Relaxed structures from a DFT study of gaseous NiHBr; name: bromohydridonickel

They can include metastable forms and fragments. An ion may have rearranged or come apart. Learned potentials proposed many of the starting structures.

The neutral form of NiHBr (1 Br, 1 H and 1 Ni atoms, triplet), relaxed in ωB97X-D3(BJ):
3
pbc="F F F"
Ni 0.154 -0.268 0.26
H 1.628 -0.019 0.493
Br -1.782 0.287 -0.754

The cation of NiHBr (1 Br, 1 H and 1 Ni atoms, charge +1, doublet), relaxed in ωB97X-D3(BJ):
3
pbc="F F F"
Ni -0.049 -1.376 1.054
H 0.668 0.994 -0.578
Br -0.619 0.382 -0.477

The anion of NiHBr (1 Br, 1 H and 1 Ni atoms, charge -1, doublet), relaxed in ωB97X-D3(BJ):
3
pbc="F F F"
Ni 0.253 0.004 0.078
H 1.723 0.011 0.529
Br -1.975 -0.015 -0.608
